Relaxed crystal structures

Tl2MnPt3S6 (P-3m1), relaxed in r2SCAN:
{"group": "P-3m1", "cell": {"a": 7.015, "c": 6.164}, "sites": [["Tl", "2d", "1/3", "2/3", 0.3758], ["Mn", "1a", 0, 0, 0], ["Pt", "3e", 0.5, 0, 0], ["S", "6i", 0.1682, 0.8318, 0.8024]]}

MnS (F-43m), relaxed in HSE06:
{"group": "F-43m", "cell": {"a": 5.616}, "sites": [["Mn", "4a", 0, 0, 0], ["S", "4c", 0.25, 0.25, 0.25]]}

Rb2MnFeS4 (C2), relaxed in r2SCAN:
{"group": "C2", "cell": {"a": 7.393, "b": 11.545, "c": 5.558, "beta": 111.92}, "sites": [["Rb", "2a", 0, 0.3556, 0], ["Rb", "2b", 0, 0.646, 0.5], ["Fe", "2a", 0, 0.9975, 0], ["Mn", "2b", 0, 0.0039, 0.5], ["S", "4c", 0.1944, 0.0996, 0.8492], ["S", "4c", 0.8057, 0.9016, 0.6449]]}

RbCoMnS3 (C2221), relaxed in r2SCAN:
{"group": "C222_1", "cell": {"a": 9.384, "b": 11.393, "c": 5.437}, "sites": [["Rb", "4b", 0, 0.6736, 0.25], ["Mn", "4a", 0.1465, 0, 0], ["Co", "4a", 0.846, 0, 0], ["S", "4b", 0, 0.1122, 0.25], ["S", "8c", 0.2765, 0.89, 0.2567]]}
